Relaxed surfaces of Ba2NaB12Se2Li (C2/m)

Miller indices refer to the conventional cell with roughly a = 27.7 Å, b = 4.3 Å, c = 8.5 Å, beta = 98.9°. A slab's termination, or an adsorbate's site, needn't be the most stable one. Unless it was free, the lattice is the bulk crystal's, which may come from another functional.

A (100) slab (24 B, 4 Ba, 2 Li, 2 Na and 4 Se atoms), relaxed in r2SCAN:
36
Lattice="4.269 0 0 0 8.553 0 0 0 29.2443" pbc="T T F"
Li 0 6.017 8.245
Se 0 3.925 9.258
Se 0 8.11 9.259
Ba 2.134 1.741 10.268
Na 2.134 6.018 10.773
B 0 3.932 11.303
B 0 8.101 11.304
B 0 0.859 12.475
B 0 2.622 12.475
B 1.264 3.891 12.499
B 3.005 3.891 12.499
B 0 5.151 12.517
B 0 6.882 12.517
B 1.264 8.143 12.499
B 3.005 8.143 12.499
B 0 3.877 13.742
B 0 8.157 13.742
Ba 2.134 1.741 14.613
Ba 2.134 6.017 14.632
B 0 3.882 15.502
B 0 8.154 15.502
B 0 0.877 16.727
B 0 2.607 16.727
B 1.264 3.868 16.746
B 3.005 3.868 16.746
B 1.264 8.169 16.745
B 3.005 8.169 16.745
B 0 5.136 16.769
B 0 6.9 16.769
B 0 3.826 17.941
B 0 8.21 17.941
Na 2.134 1.74 18.471
Ba 2.134 6.017 18.976
Se 0 3.833 19.986
Se 0 8.201 19.986
Li 0 1.741 21

A (71-2) slab (120 B, 20 Ba, 10 Li, 10 Na and 20 Se atoms), relaxed in r2SCAN:
180
Lattice="12.0851 0 0 -0.1246 16.2609 0 0 0 27.3958" pbc="T T F"
Se 6.061 13.694 7.907
Se 11.809 13.838 8.032
Se 11.811 1.568 8.137
B 11.857 3.552 8.183
Ba 2.672 2.799 8.254
Na 9.009 3.289 8.317
B 8.953 8.65 8.329
Li 10.356 15.811 8.36
B 0.658 4.839 8.465
B 6.776 4.811 8.531
B 11.091 4.935 8.473
Ba 5.869 7.803 8.505
Ba 12.006 7.769 8.539
B 3.695 10.054 8.511
Ba 2.939 12.987 8.521
B 6.076 3.444 8.582
B 2.939 8.628 8.57
B 8.01 9.862 8.59
B 9.874 9.872 8.571
B 2.104 10.097 8.55
B 5.146 4.871 8.658
Li 6.949 15.737 8.673
Se 5.67 1.536 8.82
Na 8.873 12.743 8.923
B 1.975 5.598 9.229
B 3.774 5.562 9.243
B 8.01 5.731 9.206
B 9.807 5.699 9.194
B 2.842 7.109 9.243
B 8.919 7.202 9.269
B 6.835 10.747 9.304
B 0.729 10.775 9.251
B 5.055 10.761 9.25
B 11.027 10.783 9.282
B 5.967 12.236 9.268
B 11.894 12.259 9.269
Se 3.019 15.574 10.518
Se 8.776 15.651 10.486
B 8.866 5.177 10.581
B 2.891 5.125 10.655
B 1.979 6.604 10.718
B 3.757 6.607 10.739
B 9.8 6.643 10.728
B 8.008 6.684 10.7
B 5.929 10.259 10.75
B 11.916 10.27 10.738
B 0.739 11.819 10.709
B 5.033 11.802 10.707
B 6.806 11.787 10.748
B 11.039 11.808 10.741
Li 7.303 1.502 10.825
Li 4.387 1.315 11.052
Ba -0.054 14.893 11.132
Ba 11.798 4.094 11.217
Na 5.958 4.736 11.206
Ba 2.884 9.548 11.351
Ba 8.927 9.554 11.376
Na 5.823 14.407 11.394
Se 2.888 3.346 11.627
Se 8.699 3.421 11.574
B 0.76 7.306 11.714
B 4.987 7.326 11.708
B 6.774 7.325 11.713
B 11.056 7.293 11.732
B 11.94 8.831 11.742
B 1.996 12.507 11.706
B 3.79 12.483 11.717
B 8.017 12.503 11.734
B 9.81 12.528 11.716
B 8.872 13.992 11.728
B 5.893 8.848 11.762
B 2.93 13.988 11.755
Se 5.912 1.13 13.053
B 5.851 6.823 13.107
Se 0.145 1.173 13.153
B 11.994 6.851 13.153
B 0.761 8.345 13.19
B 4.987 8.334 13.198
B 6.779 8.297 13.219
B 11.061 8.312 13.209
B 2.885 11.995 13.169
B 8.922 12.026 13.175
B 2.002 13.538 13.168
B 3.788 13.518 13.18
B 8.013 13.565 13.172
B 9.816 13.584 13.156
Li 4.391 3.182 13.577
Na 2.897 6.428 13.552
Ba 9.112 0.404 13.698
Ba 8.859 5.909 13.698
Ba 5.9 11.279 13.704
Ba 11.946 11.294 13.692
Li 1.495 3.131 13.818
Na 2.864 16.146 13.844
Se 5.741 5.14 14.242
B 3.759 9.036 14.228
B 8.03 8.99 14.24
B 9.833 9.009 14.224
B 1.973 9.056 14.216
B 8.925 10.548 14.221
B 2.877 10.579 14.227
B 0.774 14.24 14.198
B 5.001 14.228 14.206
B 6.785 14.262 14.187
B 11.068 14.276 14.177
B 5.852 15.723 14.243
Se -0.026 5.183 14.343
B -0.09 15.751 14.289
B 2.832 8.586 15.641
B 11.954 13.726 15.634
B 8.974 8.582 15.668
B 8.036 10.046 15.68
B 1.972 10.091 15.679
B 3.765 10.067 15.69
B 9.829 10.071 15.662
B 5.906 13.743 15.654
B 0.774 15.248 15.687
B 11.073 15.249 15.682
B 5.001 15.268 15.682
B 6.791 15.281 15.664
Se 9.272 2.892 15.822
Se 2.998 2.967 15.769
Na -0.062 8.166 16.001
Ba 2.878 13.025 16.045
Ba 8.919 13.02 16.02
Na 12.013 1.577 16.189
Ba 6.173 2.219 16.179
Li 1.499 4.998 16.343
Ba 5.815 7.681 16.264
Li 10.668 4.811 16.571
B 11.041 10.787 16.648
B 11.918 12.315 16.646
B 2.995 1.188 16.741
B 0.729 10.772 16.689
B 5.023 10.755 16.687
B 6.808 10.766 16.655
B 5.93 12.304 16.658
B 8.046 15.931 16.668
B 9.839 15.89 16.696
B 2.004 15.966 16.657
B 3.783 15.97 16.678
B 9.105 1.136 16.814
Se 9.07 6.923 16.91
Se 2.742 7 16.878
B 5.952 10.314 18.127
B 11.879 10.338 18.128
B 0.706 11.813 18.145
B 5.033 11.799 18.145
B 6.819 11.79 18.114
B 11.011 11.826 18.092
B 8.927 15.372 18.127
B 8.164 0.614 18.202
B 9.961 0.582 18.19
B 3.911 0.715 18.166
B 2.112 0.751 18.152
B 2.92 15.465 18.153
Na 8.974 9.831 18.473
Se 0.216 4.777 18.576
B 0.74 1.442 18.738
Li 10.897 6.836 18.722
B 11.896 2.869 18.814
B 3.657 12.477 18.846
B 7.972 12.702 18.825
B 9.837 12.712 18.806
B 2.822 13.946 18.825
B 6.88 1.378 18.923
B 5.228 1.474 18.931
B 11.195 1.502 18.865
Ba 2.823 9.587 18.875
B 2.067 12.52 18.885
Ba -0.107 14.771 18.891
Ba 5.841 14.805 18.857
Li 7.491 6.763 19.036
Na 8.962 3.024 19.079
Ba 3.214 3.514 19.142
B 8.893 13.924 19.067
B 6.114 2.761 19.212
Se 6.16 4.745 19.259
Se 6.037 8.736 19.364
Se 11.786 8.88 19.489

A (512) slab (120 B, 20 Ba, 10 Li, 10 Na and 20 Se atoms), relaxed in r2SCAN:
180
Lattice="12.0851 0 0 5.886 16.4166 0 0 0 27.1604" pbc="T T F"
Se 11.933 8.803 7.915
Se 5.759 8.891 7.879
Na 9.268 3.034 8.133
B 12.042 2.826 8.305
Se 6.747 4.582 8.251
B 14.926 14.07 8.311
B 5.982 2.866 8.405
Se 11.903 4.844 8.411
Li 10.461 6.837 8.371
Ba 8.82 9.867 8.372
B 8.074 12.706 8.446
B 9.725 12.686 8.446
Ba 11.809 14.833 8.449
B 0.851 1.531 8.535
B 5.244 1.514 8.486
B 11.272 1.462 8.513
Ba 2.97 3.556 8.523
Li 13.314 6.922 8.532
B 14.013 12.818 8.48
B 15.879 12.844 8.496
B 8.909 14.082 8.456
Ba 5.979 14.951 8.475
B 6.801 1.264 8.617
Na 15.036 9.854 8.798
B 5.841 10.451 9.122
B 6.753 11.93 9.141
B 11.052 11.887 9.136
B 8.19 0.636 9.175
B 9.985 0.627 9.169
B 2.164 0.728 9.219
B 3.953 0.677 9.246
B 11.946 10.396 9.178
B 4.96 11.93 9.182
B 12.856 11.866 9.154
B 14.984 15.548 9.208
B 8.928 15.613 9.179
Se 2.784 7.019 10.371
Se 8.946 6.993 10.385
B 9.055 1.126 10.574
B 11.058 10.848 10.597
B 12.839 10.848 10.617
B 4.982 10.878 10.619
B 6.764 10.863 10.578
B 5.863 12.412 10.638
B 11.969 12.382 10.628
B 3.084 1.145 10.653
Li 7.464 4.772 10.695
Li 10.535 5.069 10.695
B 9.823 16.046 10.664
B 8.051 16.084 10.677
B 14.046 16.062 10.66
B 15.863 16.069 10.672
Ba 5.835 7.872 10.877
Na 5.932 1.506 11.148
Ba 8.92 13.117 11.245
Na 11.968 8.188 11.274
Ba 14.956 13.107 11.276
Ba 12.203 2.044 11.4
Se 9.003 2.913 11.529
Se 3.221 2.92 11.614
B 8.949 8.649 11.606
B 14.924 8.661 11.585
B 3.757 10.143 11.595
B 8.023 10.138 11.567
B 9.822 10.145 11.58
B 14.056 10.145 11.604
B 11.04 15.322 11.643
B 5.9 13.829 11.654
B 11.951 13.81 11.663
B 6.805 15.354 11.652
B 12.826 15.354 11.656
B 17.1 15.372 11.678
Se 11.819 5.3 12.777
Se 5.989 5.164 12.942
B 3.766 9.06 13.019
B 8.026 9.08 13.019
B 9.819 9.094 13.033
B 14.053 9.083 13.033
B 8.918 10.621 13.038
B 14.96 10.613 13.054
B 6.808 14.289 13.108
B 11.045 14.304 13.125
B 12.838 14.331 13.132
B 17.107 14.311 13.122
B 5.951 15.777 13.117
B 11.897 15.804 13.056
Ba 2.819 6.019 13.422
Na 8.886 16.256 13.434
Li 7.465 3.232 13.503
Ba 5.901 11.331 13.575
Ba 11.946 11.338 13.585
Ba 9.141 0.234 13.738
Li 4.495 3.021 13.657
Na 8.96 6.414 13.726
B 11.896 6.893 14.044
B 5.009 8.339 14.028
B 6.801 8.366 14.036
B 12.825 8.359 14.039
B 5.949 6.866 14.105
B 11.039 8.381 14.052
B 8.928 12.049 14.122
B 14.972 12.057 14.106
B 8.028 13.576 14.127
B 9.82 13.59 14.141
B 14.08 13.609 14.142
B 15.878 13.586 14.127
Se 5.972 1.089 14.218
Se 12.227 0.953 14.383
Se 8.74 3.333 15.546
B 5.02 7.316 15.505
B 6.807 7.347 15.517
B 11.042 7.316 15.509
B 12.831 7.298 15.483
B 11.947 8.841 15.507
B 5.896 8.86 15.497
Se 2.957 3.34 15.632
B 8.025 12.525 15.58
B 9.824 12.532 15.594
B 14.089 12.527 15.566
B 15.875 12.525 15.557
B 8.897 14.02 15.554
B 15.008 14.009 15.576
Ba 11.842 4.209 15.76
Ba 8.927 9.552 15.915
Ba 14.976 9.562 15.885
Na 5.878 14.482 15.886
Na 6.028 4.747 16.012
Ba 12.012 14.797 16.283
Li 1.425 1.184 16.465
Li 4.497 1.481 16.466
B 8.876 5.108 16.508
B 3.8 6.608 16.5
B 8.024 6.624 16.496
B 9.795 6.586 16.483
B 14.068 6.601 16.488
B 5.878 10.287 16.532
B 11.984 10.258 16.522
B 5.007 11.822 16.544
B 12.864 11.792 16.542
B 2.905 5.128 16.586
B 6.788 11.821 16.563
B 11.083 11.806 16.583
Se 8.901 15.677 16.775
Se 15.063 15.65 16.79
B 9.796 5.525 17.941
B 8.007 5.576 17.914
B 3.77 5.617 17.985
B 14.061 5.626 17.991
B 2.863 7.121 17.952
B 8.919 7.057 17.981
B 11.094 10.74 18.019
B 12.886 10.74 17.978
B 4.99 10.803 18.006
B 6.795 10.783 18.025
B 12.006 12.218 18.039
B 5.9 12.273 17.982
Na 14.896 12.816 18.362
B 5.159 4.989 18.543
Ba 8.991 2.697 18.637
B 11.109 4.723 18.626
B 12.773 4.791 18.647
Li 16.618 15.747 18.629
Se 12.143 1.409 18.749
B 6.716 4.739 18.674
Ba 11.867 7.719 18.686
Ba 6.037 7.837 18.711
B 8.938 8.588 18.705
B 14.052 9.826 18.664
B 3.833 9.851 18.681
B 8.122 9.983 18.715
B 9.772 9.964 18.715
B 5.978 3.387 18.755
B 15.006 8.6 18.849
Ba 9.026 12.802 18.788
Li 7.386 15.832 18.789
Se 5.213 1.671 18.91
B 12.004 3.427 18.856
Na 2.693 3.219 19.028
Se 5.914 13.867 19.245
Se 12.087 13.779 19.281

A (110) slab (72 B, 12 Ba, 6 Li, 6 Na and 12 Se atoms), relaxed in r2SCAN:
108
Lattice="8.553 0 0 -2.3369 13.7602 0 0 0 28.4552" pbc="T T F"
Ba 4.087 13.633 7.994
Ba 2.205 3.43 8.346
B 1.94 11.239 8.746
B 6.237 11.163 8.761
Na 6.384 3.454 8.863
Se 2.073 7.876 8.857
B -0.059 1.673 9.145
B 4.339 1.62 9.152
Li 0.011 6.769 9.181
Se 6.376 7.778 9.259
B 1.907 9.754 9.414
B 6.309 9.729 9.546
B -1.014 11.036 9.73
B 0.64 11.025 9.71
B 3.253 10.986 9.708
B 4.92 10.966 9.715
B 6.241 12.323 9.935
B 1.94 12.326 9.961
B 4.282 0.243 10.244
B 0.006 0.26 10.207
B 5.553 1.443 10.45
B 7.284 1.445 10.45
B 1.26 1.474 10.365
B 3.03 1.459 10.368
B -0.04 2.635 10.581
B 4.32 2.635 10.567
Se 4.251 4.67 10.558
Se -0.069 4.682 10.756
B 1.948 10.787 10.848
B 6.224 10.832 10.88
Li 6.309 5.971 11.044
Ba 3.96 8.34 11.318
Na -0.171 8.916 11.497
B 0.007 1.286 11.664
B 4.281 1.284 11.671
Ba -0.196 12.826 12.132
Ba 4.083 12.796 12.16
B 1.933 10.547 12.607
B 6.216 10.54 12.618
Na 6.371 2.845 12.812
Ba 2.254 3.384 12.768
Li -0.179 5.794 13.116
B 0.01 0.993 13.374
B 4.278 0.982 13.384
Se 6.273 7.111 13.418
Se 1.805 7.155 13.384
B 1.877 9.157 13.645
B 6.26 9.15 13.654
B 3.198 10.31 13.832
B 4.947 10.305 13.836
B 0.664 10.363 13.846
B -1.068 10.352 13.851
B 1.941 11.572 14.056
B 6.209 11.563 14.065
B 1.938 13.3 14.399
B 6.223 13.309 14.391
B 5.552 0.748 14.61
B 1.269 0.806 14.62
B 3.018 0.802 14.623
B 7.284 0.76 14.604
B -0.044 1.961 14.801
B 4.339 1.955 14.81
Se -0.057 4.001 15.037
Se 4.412 3.956 15.071
B 1.938 10.13 15.071
B 6.206 10.119 15.081
Li 6.395 5.317 15.34
Na -0.155 8.266 15.643
Ba 3.962 7.727 15.687
B 0 0.572 15.837
B 4.283 0.565 15.848
Ba 4.075 12.045 16.323
Ba -0.204 12.076 16.295
B 1.935 9.827 16.784
B 6.209 9.825 16.791
Na 6.387 2.195 16.958
Ba 2.256 2.772 17.138
Li -0.093 5.14 17.411
B -0.007 0.279 17.576
B 4.268 0.324 17.607
Se 6.285 6.429 17.699
Se 1.965 6.441 17.897
B 1.896 8.477 17.888
B 6.256 8.476 17.874
B -1.068 9.667 18.006
B 0.663 9.669 18.005
B 4.956 9.638 18.09
B 3.186 9.653 18.087
B 1.934 10.868 18.211
B 6.21 10.851 18.249
B 1.939 12.545 18.494
B 6.191 12.549 18.52
B 1.296 0.146 18.74
B 2.963 0.126 18.747
B 5.576 0.086 18.745
B 7.23 0.076 18.725
B -0.093 1.382 18.909
B 4.309 1.357 19.041
Se -0.159 3.334 19.197
Li 6.205 4.343 19.274
B 6.275 9.438 19.31
B 1.877 9.491 19.304
Se 4.143 3.235 19.598
Na -0.168 7.658 19.592
B 1.939 13.632 19.709
B 6.195 13.708 19.694
Ba 4.011 7.682 20.109
Ba -0.208 11.239 20.461

A (001) slab (48 B, 8 Ba, 4 Li, 4 Na and 8 Se atoms), relaxed in r2SCAN with the first 36 atoms held:
72
Lattice="4.269 0 0 2.1345 13.7931 0 0 0 32.7424" pbc="T T F"
B 2.134 12.67 12.203
Ba 2.134 1.098 12.699
B 4.269 3.358 13.201
Na 4.269 11.02 13.284
Li 2.134 8.246 13.785
B 2.134 12.954 13.907
Se 4.269 6.758 13.988
B 4.269 4.727 14.303
B 1.266 3.555 14.458
B 3.003 3.555 14.458
B 4.269 2.321 14.654
B 4.269 0.577 14.96
B 3.4 13.136 15.156
B 5.137 13.136 15.156
B 2.134 11.964 15.311
Se 2.134 9.933 15.626
B 4.269 3.738 15.707
Li 4.269 8.446 15.829
Na 2.134 5.672 16.329
B 2.134 13.334 16.413
Ba 2.134 1.801 16.915
B 4.269 4.022 17.411
Ba 4.269 11.308 17.746
Se 4.269 7.414 18.012
B 2.134 13.64 18.149
B 4.269 5.426 18.398
B 1.263 4.254 18.649
B 3.005 4.254 18.649
B 4.269 3.036 18.876
B 4.269 1.312 19.168
B 1.263 0.094 19.394
B 3.005 0.094 19.394
B 2.134 12.715 19.645
B 4.269 4.5 19.894
Se 2.134 10.726 20.032
Ba 2.134 6.832 20.297
Na 2.134 4.246 8.083
Ba 2.134 0.401 8.477
B 4.269 2.518 8.952
Se 4.269 5.925 9.372
Ba 4.269 9.931 9.366
B 2.134 12.152 9.709
B 4.269 3.942 9.928
B 1.259 2.775 10.212
B 3.01 2.775 10.212
B 4.269 1.567 10.451
B 2.134 13.636 10.731
B 3.397 12.424 10.959
B 5.141 12.424 10.959
B 2.134 11.263 11.226
B 4.269 3.041 11.463
Se 2.134 9.25 11.561
Ba 2.134 5.388 11.785
B 4.269 0.312 20.619
Ba 2.134 2.514 21.111
B 4.269 4.841 21.641
Na 4.269 12.375 21.745
B 4.269 0.541 22.337
Li 2.134 9.667 22.275
Se 4.269 8.245 22.476
B 4.269 6.263 22.67
B 1.303 5.002 22.816
B 2.966 5.002 22.816
B 4.269 3.691 23.013
B 4.269 2.022 23.289
B 1.304 0.714 23.497
B 2.965 0.714 23.497
B 2.134 13.26 23.686
B 4.269 5.099 23.8
Se 2.134 11.321 24.118
Li 4.269 10.144 24.389
B 4.269 0.906 24.462
